Relaxed structures: P63/mmc AgAlO2(10-10) on Pm-3m SrZrO3(100)

2 cells of AgAlO2(10-10) on 4 of SrZrO3(100), with [1-210] along [011]; the film is strained by +2.0% and −4.2% in the plane and +0.7% along its normal. The learned potential PET-MAD placed the film on the substrate, for up to three pairs of terminations. DFT then relaxed up to 6 Å on each side of the interface, with the rest of the substrate held and the rest of the film rigid, and the same atoms of each slab alone.

The interface (32 Ag, 32 Al, 124 O, 20 Sr and 20 Zr atoms), relaxed in r2SCAN+rVV10:
228
Lattice="4.1398 4.1398 0 -8.2797 8.2797 0 0 0 53.76" pbc="T T F"
O 2.052 2.053 6.812
O -2.088 6.193 6.812
O 2.052 6.193 6.812
O -2.088 10.333 6.812
Sr 0.012 0.011 7.123
Sr -4.128 4.151 7.123
Sr 0.012 4.151 7.123
Sr -4.128 8.29 7.123
Zr 2.069 2.069 8.838
Zr -2.071 6.209 8.838
Zr 2.069 6.209 8.838
Zr -2.071 10.349 8.838
O -0.002 2.063 8.895
O -2.073 4.137 8.894
O 2.067 4.137 8.894
O -4.142 6.203 8.895
O -0.002 6.203 8.895
O -6.213 8.277 8.894
O -2.073 8.277 8.894
O -4.142 10.342 8.895
O 2.069 2.069 10.969
Sr 0 4.137 11.03
O -2.07 6.209 10.969
O 2.069 6.209 10.969
Sr -4.14 8.277 11.03
Sr 0 8.277 11.03
O -2.07 10.348 10.969
Sr -4.14 12.417 11.03
Zr -2.07 2.07 13.025
O 0 2.07 13.025
Zr 2.07 2.07 13.025
O -2.07 4.14 13.025
O 2.07 4.14 13.025
Zr -6.21 6.21 13.025
O -4.14 6.21 13.025
Zr -2.07 6.21 13.025
O 0 6.21 13.025
O -6.21 8.28 13.025
O -2.07 8.28 13.025
O -4.14 10.35 13.025
Sr 0 0 15.095
O -2.07 2.07 15.095
O 2.07 2.07 15.095
Sr -4.14 4.14 15.095
Sr 0 4.14 15.095
O -6.21 6.21 15.095
O -2.07 6.21 15.095
Sr -4.14 8.28 15.095
Zr -2.07 2.07 17.165
O 0 2.07 17.165
Zr 2.07 2.07 17.165
O -2.07 4.14 17.165
O 2.07 4.14 17.165
Zr -6.21 6.21 17.165
O -4.14 6.21 17.165
Zr -2.07 6.21 17.165
O 0 6.21 17.165
O -6.21 8.28 17.165
O -2.07 8.28 17.165
O -4.14 10.35 17.165
Sr 0 0 19.235
O -2.07 2.07 19.235
O 2.07 2.07 19.235
Sr -4.14 4.14 19.235
Sr 0 4.14 19.235
O -6.21 6.21 19.235
O -2.07 6.21 19.235
Sr -4.14 8.28 19.235
O -6.655 8.274 21.141
O -2.517 4.146 21.176
O -0.014 5.75 21.18
O -4.124 9.912 21.18
Zr -6.212 6.231 21.275
Zr -2.051 6.19 21.294
Zr 2.04 6.234 21.282
Zr -6.182 10.325 21.299
O 0.003 2.421 21.426
O 2.452 4.122 21.367
O -4.149 6.632 21.359
O -1.684 8.294 21.447
Sr 0.046 0.066 23.254
O 1.791 6.433 23.305
Sr -4.025 8.293 23.342
Sr -0.042 4.223 23.42
O -1.957 6.011 23.359
O -6.49 6.52 23.393
O -5.906 9.943 23.369
Sr -4.063 4.147 23.542
O 0.036 2.05 24.817
O 2.126 4.095 24.813
O -4.176 6.289 25.117
O -2.081 8.334 25.079
Zr -1.932 1.941 25.234
Zr -6.275 6.319 25.338
Zr -6.183 10.332 25.33
Zr -2.123 6.298 25.373
O -2.017 4.104 25.473
O 0.034 6.157 25.47
O -4.162 10.354 25.756
O -6.291 8.315 25.857
Ag -0.515 4.653 27.229
O 1.08 3.068 27.307
O -1.401 1.404 27.494
Ag -2.984 2.99 27.579
O -4.472 4.48 27.578
O -2.248 6.399 27.587
Al 0.209 1.854 28.393
Al 2.286 3.941 28.398
Al -3.811 5.899 28.469
Al -1.749 7.961 28.473
Ag -7.012 7.021 29.083
Ag -4.93 9.077 29.063
O -0.162 0.166 29.157
O -3.5 7.65 29.19
O 1.935 2.21 29.315
O -5.604 5.614 29.284
O -0.408 2.492 30.021
Ag -1.823 3.935 29.986
O 1.65 4.552 30.024
Ag 0.211 5.971 29.986
O -3.267 5.349 30.136
O -1.201 7.415 30.138
Al -0.818 0.822 30.89
Al 1.271 2.872 30.906
Al -4.981 4.99 30.934
Al -2.903 7.051 30.928
O 0.826 1.225 31.736
O 2.918 3.318 31.736
O -4.571 6.662 31.737
Ag -6.008 8.087 31.675
O -2.514 8.72 31.737
Ag -3.94 10.155 31.675
O -1.481 1.486 32.542
Ag -2.911 2.918 32.532
O 0.599 3.546 32.544
Ag -0.834 4.981 32.54
O -4.34 4.35 32.583
O -2.265 6.414 32.585
Al 0.191 1.884 33.399
Al 2.261 3.954 33.399
Al -3.947 6.026 33.401
Al -1.877 8.096 33.401
O -0.205 0.212 34.235
O 1.865 2.282 34.235
O -5.62 5.629 34.236
Ag -7.055 7.058 34.235
O -3.55 7.699 34.236
Ag -4.985 9.127 34.235
O -0.446 2.522 35.065
Ag -1.88 3.954 35.063
O 1.624 4.592 35.065
O -3.308 5.39 35.067
Ag 0.19 6.024 35.063
O -1.238 7.46 35.067
Al -0.844 0.849 35.901
Al 1.226 2.919 35.901
Al -4.982 4.991 35.903
Al -2.912 7.061 35.903
O 0.83 1.247 36.736
O 2.9 3.317 36.736
O -4.585 6.664 36.737
Ag -6.02 8.092 36.737
O -2.515 8.734 36.737
Ag -3.95 10.162 36.737
O -1.481 1.487 37.567
Ag -2.915 2.919 37.565
O 0.589 3.557 37.567
O -4.343 4.356 37.569
Ag -0.845 4.989 37.565
O -2.273 6.425 37.569
Al 0.191 1.884 38.402
Al 2.261 3.954 38.402
Al -3.947 6.026 38.404
Al -1.877 8.096 38.404
O -0.205 0.212 39.238
O 1.865 2.282 39.238
O -5.62 5.629 39.239
Ag -7.055 7.058 39.239
O -3.55 7.699 39.239
Ag -4.985 9.127 39.239
O -0.446 2.522 40.068
Ag -1.88 3.954 40.066
O 1.624 4.592 40.068
O -3.308 5.39 40.071
Ag 0.19 6.024 40.066
O -1.238 7.46 40.071
Al -0.844 0.849 40.904
Al 1.226 2.919 40.904
Al -4.982 4.991 40.906
Al -2.912 7.061 40.906
O 0.825 1.25 41.733
O 2.895 3.32 41.733
O -4.581 6.66 41.734
O -2.511 8.73 41.734
Ag -6.017 8.097 41.756
Ag -3.947 10.167 41.756
O -1.488 1.495 42.565
Ag -2.912 2.922 42.591
O 0.582 3.565 42.565
O -4.337 4.347 42.569
Ag -0.842 4.992 42.591
O -2.267 6.417 42.569
Al 0.175 1.9 43.396
Al 2.245 3.97 43.396
Al -3.933 6.013 43.399
Al -1.863 8.083 43.399
O -0.203 0.209 44.179
O 1.867 2.278 44.179
O -5.624 5.635 44.18
O -3.554 7.705 44.18
Ag -7.053 7.063 44.282
Ag -4.984 9.133 44.282
O -0.443 2.517 45.119
Ag -1.878 3.959 45.132
O 1.627 4.587 45.119
O -3.319 5.395 45.122
Ag 0.192 6.029 45.132
O -1.249 7.465 45.122
Al -0.717 0.719 45.874
Al 1.353 2.789 45.874
Al -5.116 5.124 45.875
Al -3.046 7.194 45.875
O 0.791 1.28 46.741
O 2.861 3.35 46.741
O -4.554 6.631 46.743
O -2.484 8.701 46.743
Ag -6.018 8.1 46.936
Ag -3.948 10.17 46.936

The strained slab of P63/mmc AgAlO2(10-10) alone (32 Ag, 32 Al and 64 O atoms), relaxed in r2SCAN+rVV10:
128
Lattice="4.1398 4.1398 0 -8.2797 8.2797 0 0 0 33.6" pbc="T T F"
Ag -2.911 2.923 7.021
Ag -0.841 4.992 7.021
O -1.446 1.455 7.207
O 0.624 3.525 7.207
O -4.377 4.389 7.21
O -2.307 6.459 7.209
Al 0.062 2.016 8.077
Al 2.132 4.086 8.077
Al -3.815 5.897 8.079
Al -1.745 7.967 8.079
O -0.207 0.215 8.824
O 1.863 2.285 8.824
O -5.616 5.628 8.826
Ag -7.051 7.062 8.805
O -3.546 7.697 8.827
Ag -4.981 9.131 8.805
Ag -1.876 3.956 9.662
Ag 0.194 6.026 9.662
O -0.449 2.528 9.76
O 1.621 4.598 9.76
O -3.303 5.385 9.762
O -1.233 7.455 9.762
Al -0.825 0.834 10.552
Al 1.245 2.903 10.551
Al -4.997 5.009 10.554
Al -2.927 7.079 10.554
O 0.838 1.24 11.375
O 2.908 3.31 11.375
O -4.59 6.672 11.377
Ag -6.016 8.096 11.358
O -2.52 8.742 11.377
Ag -3.946 10.166 11.358
O -1.476 1.484 12.211
Ag -2.911 2.921 12.193
O 0.595 3.553 12.211
O -4.346 4.358 12.213
Ag -0.841 4.99 12.193
O -2.276 6.428 12.213
Al 0.193 1.885 13.047
Al 2.263 3.954 13.047
Al -3.945 6.027 13.049
Al -1.875 8.097 13.049
O -0.203 0.213 13.883
O 1.867 2.283 13.883
O -5.618 5.63 13.884
Ag -7.053 7.058 13.883
O -3.548 7.7 13.884
Ag -4.983 9.128 13.883
O -0.444 2.523 14.713
Ag -1.878 3.954 14.711
O 1.626 4.593 14.713
O -3.306 5.391 14.715
Ag 0.192 6.024 14.711
O -1.236 7.461 14.715
Al -0.842 0.85 15.548
Al 1.228 2.92 15.548
Al -4.98 4.992 15.55
Al -2.91 7.062 15.55
O 0.832 1.248 16.384
O 2.902 3.318 16.384
O -4.583 6.665 16.385
Ag -6.018 8.093 16.385
O -2.513 8.735 16.385
Ag -3.948 10.163 16.385
O -1.479 1.488 17.215
Ag -2.913 2.919 17.213
O 0.591 3.558 17.215
O -4.341 4.356 17.217
Ag -0.843 4.989 17.213
O -2.271 6.426 17.217
Al 0.193 1.885 18.05
Al 2.263 3.954 18.05
Al -3.945 6.027 18.052
Al -1.875 8.097 18.052
O -0.203 0.213 18.886
O 1.867 2.283 18.886
O -5.618 5.63 18.887
Ag -7.053 7.058 18.887
O -3.548 7.7 18.887
Ag -4.983 9.128 18.887
O -0.444 2.523 19.716
Ag -1.878 3.954 19.714
O 1.626 4.593 19.716
O -3.306 5.391 19.718
Ag 0.192 6.024 19.714
O -1.236 7.461 19.718
Al -0.842 0.85 20.552
Al 1.228 2.92 20.552
Al -4.98 4.992 20.554
Al -2.91 7.062 20.554
O 0.827 1.25 21.381
O 2.897 3.32 21.381
O -4.579 6.661 21.382
Ag -6.015 8.097 21.404
O -2.509 8.731 21.382
Ag -3.945 10.167 21.404
O -1.486 1.496 22.212
Ag -2.91 2.923 22.239
O 0.584 3.566 22.212
O -4.335 4.348 22.216
Ag -0.841 4.993 22.239
O -2.265 6.418 22.216
Al 0.177 1.9 23.044
Al 2.247 3.97 23.044
Al -3.931 6.013 23.046
Al -1.861 8.083 23.046
O -0.202 0.209 23.827
O 1.868 2.279 23.827
O -5.622 5.636 23.828
O -3.552 7.706 23.828
Ag -7.052 7.063 23.929
Ag -4.982 9.133 23.929
O -0.441 2.517 24.767
Ag -1.876 3.96 24.78
O 1.629 4.587 24.767
O -3.317 5.396 24.77
Ag 0.194 6.03 24.78
O -1.247 7.466 24.77
Al -0.715 0.72 25.521
Al 1.355 2.789 25.521
Al -5.114 5.125 25.523
Al -3.044 7.195 25.523
O 0.793 1.281 26.389
O 2.862 3.351 26.389
O -4.552 6.632 26.391
O -2.482 8.702 26.391
Ag -6.016 8.1 26.584
Ag -3.946 10.17 26.584

The interface (32 Ag, 32 Al, 124 O, 20 Sr and 20 Zr atoms), relaxed in r2SCAN+rVV10:
228
Lattice="4.1398 4.1398 0 -8.2797 8.2797 0 0 0 53.76" pbc="T T F"
O 0.002 2.064 6.888
O -2.065 4.136 6.888
O 2.075 4.136 6.888
O -4.138 6.204 6.888
Zr -2.072 6.205 6.875
O 0.002 6.204 6.888
Zr 2.068 6.205 6.875
O -6.204 8.276 6.888
O -2.064 8.276 6.888
Zr -6.212 10.345 6.875
O -4.138 10.344 6.888
Zr -2.072 10.345 6.875
Sr -0.008 4.134 8.709
Sr 4.132 4.134 8.709
Sr -4.148 8.274 8.709
Sr -0.008 8.274 8.709
O -2.065 2.068 8.829
O -6.205 6.208 8.829
O -2.065 6.208 8.829
O -6.205 10.348 8.829
Zr -2.069 2.069 10.92
O 0.004 2.07 10.915
Zr 2.07 2.069 10.92
O -2.056 4.139 10.917
O 2.084 4.139 10.917
Zr -6.209 6.209 10.92
O -4.136 6.21 10.915
Zr -2.069 6.209 10.92
O 0.004 6.21 10.915
O -6.196 8.279 10.917
O -2.056 8.279 10.917
O -4.136 10.35 10.915
Sr 0 0 12.966
O -2.07 2.07 12.966
O 2.07 2.07 12.966
Sr -4.14 4.14 12.966
Sr 0 4.14 12.966
O -6.21 6.21 12.966
O -2.07 6.21 12.966
Sr -4.14 8.28 12.966
Zr -2.07 2.07 15.036
O 0 2.07 15.036
Zr 2.07 2.07 15.036
O -2.07 4.14 15.036
O 2.07 4.14 15.036
Zr -6.21 6.21 15.036
O -4.14 6.21 15.036
Zr -2.07 6.21 15.036
O 0 6.21 15.036
O -6.21 8.28 15.036
O -2.07 8.28 15.036
O -4.14 10.35 15.036
Sr 0 0 17.106
O -2.07 2.07 17.106
O 2.07 2.07 17.106
Sr -4.14 4.14 17.106
Sr 0 4.14 17.106
O -6.21 6.21 17.106
O -2.07 6.21 17.106
Sr -4.14 8.28 17.106
Zr -2.07 2.07 19.176
O 0 2.07 19.176
Zr 2.07 2.07 19.176
O -2.07 4.14 19.176
O 2.07 4.14 19.176
Zr -6.21 6.21 19.176
O -4.14 6.21 19.176
Zr -2.07 6.21 19.176
O 0 6.21 19.176
O -6.21 8.28 19.176
O -2.07 8.28 19.176
O -4.14 10.35 19.176
Sr -4.024 4.141 21.132
Sr -4.139 8.396 21.133
Sr -0.066 4.247 21.195
O -1.952 5.997 21.242
Sr -8.172 8.213 21.195
O -2.283 10.467 21.242
O 1.865 6.323 21.258
O -6.096 10.144 21.258
O -4.149 6.707 22.95
O -1.572 8.27 22.95
O 0.004 2.519 23.092
O 2.52 4.144 23.092
Zr 2.013 2.065 23.324
Zr 2.066 6.153 23.323
Zr -2.17 6.27 23.323
Zr -2.009 10.249 23.323
O -2.371 4.165 23.485
O -4.114 10.048 23.486
O -0.004 5.863 23.573
O -6.556 8.275 23.573
Sr -0.031 7.967 25.104
Sr -4.452 8.248 25.105
Sr -0.133 3.893 25.175
Sr 3.894 4.007 25.176
O -5.589 5.865 25.267
O -2.414 6.829 25.267
O -1.708 1.918 25.353
O 1.918 2.432 25.353
Ag -3.982 6.221 27.216
Ag -2.057 8.436 27.217
O -2.418 4.686 27.379
O -3.59 10.001 27.382
O -0.43 6.908 27.473
O -5.507 7.848 27.475
Al -3.034 3.263 28.358
Al -1.043 5.418 28.361
Al -6.997 7.236 28.364
Al -5.013 9.383 28.361
Ag 0.113 2.178 29.062
Ag 2.181 4.25 29.062
O 0.749 5.664 29.129
O -6.751 9.027 29.132
O -1.295 3.609 29.173
O -4.667 11.123 29.174
Ag -5.053 5.267 29.854
Ag -3.01 7.363 29.854
O -3.619 3.849 30.01
O -1.578 5.938 30.023
O -6.477 6.7 30.025
O -4.425 8.799 30.012
Al -1.94 4.234 30.839
Al 0.126 6.309 30.833
Al -6.106 8.404 30.835
Al -4.041 10.478 30.841
Ag -0.919 1.143 31.627
Ag 1.146 3.217 31.627
O -2.351 2.569 31.661
O -0.28 4.65 31.657
O -7.765 7.998 31.659
O -5.706 10.068 31.663
Ag -4.026 6.318 32.44
Ag -1.958 8.39 32.44
O -2.593 4.885 32.489
O -0.524 6.959 32.487
O -5.456 7.755 32.489
O -3.39 9.826 32.49
Al -2.991 3.215 33.324
Al -0.921 5.285 33.324
Al -7.13 7.357 33.326
Al -5.06 9.427 33.326
Ag 0.112 2.179 34.16
O -1.318 3.613 34.16
Ag 2.182 4.249 34.16
O 0.752 5.683 34.16
O -6.732 9.03 34.161
O -4.662 11.1 34.161
O -3.629 3.853 34.99
Ag -5.062 5.285 34.988
O -1.559 5.923 34.99
O -6.491 6.721 34.992
Ag -2.992 7.355 34.988
O -4.421 8.791 34.992
Al -1.956 4.25 35.825
Al 0.114 6.32 35.825
Al -6.095 8.392 35.828
Al -4.025 10.462 35.828
Ag -0.923 1.144 36.662
O -2.353 2.578 36.661
Ag 1.147 3.214 36.662
O -0.283 4.648 36.661
O -7.767 7.995 36.663
O -5.697 10.065 36.663
O -2.594 4.888 37.492
Ag -4.027 6.32 37.49
O -0.524 6.958 37.492
O -5.456 7.756 37.494
Ag -1.958 8.389 37.49
O -3.386 9.826 37.494
Al -2.991 3.215 38.327
Al -0.921 5.285 38.327
Al -7.13 7.357 38.329
Al -5.06 9.427 38.329
Ag 0.112 2.179 39.164
O -1.318 3.613 39.163
Ag 2.182 4.249 39.164
O 0.752 5.683 39.163
O -6.732 9.03 39.164
O -4.662 11.1 39.164
O -3.629 3.853 39.993
Ag -5.062 5.285 39.991
O -1.559 5.923 39.993
O -6.491 6.721 39.996
Ag -2.992 7.355 39.991
O -4.421 8.791 39.996
Al -1.956 4.25 40.829
Al 0.114 6.32 40.829
Al -6.095 8.392 40.831
Al -4.025 10.462 40.831
Ag -0.92 1.148 41.681
O -2.358 2.581 41.658
Ag 1.15 3.218 41.681
O -0.288 4.651 41.658
O -7.764 7.992 41.659
O -5.694 10.062 41.659
O -2.601 4.896 42.49
Ag -4.025 6.323 42.516
O -0.531 6.966 42.49
O -5.449 7.748 42.494
Ag -1.955 8.393 42.516
O -3.38 9.818 42.494
Al -3.008 3.231 43.322
Al -0.938 5.301 43.322
Al -7.116 7.344 43.324
Al -5.046 9.414 43.324
O -1.316 3.61 44.104
O 0.754 5.679 44.104
O -6.737 9.036 44.105
O -4.667 11.106 44.105
Ag 0.114 2.184 44.207
Ag 2.183 4.254 44.207
O -3.625 3.848 45.044
O -1.555 5.918 45.044
O -6.501 6.726 45.047
O -4.431 8.796 45.047
Ag -5.061 5.29 45.057
Ag -2.991 7.36 45.057
Al -1.829 4.12 45.799
Al 0.241 6.19 45.799
Al -6.228 8.525 45.8
Al -4.158 10.595 45.8
O -2.392 2.611 46.666
O -0.322 4.681 46.666
O -7.737 7.962 46.668
O -5.667 10.032 46.668
Ag -0.921 1.151 46.861
Ag 1.149 3.221 46.861
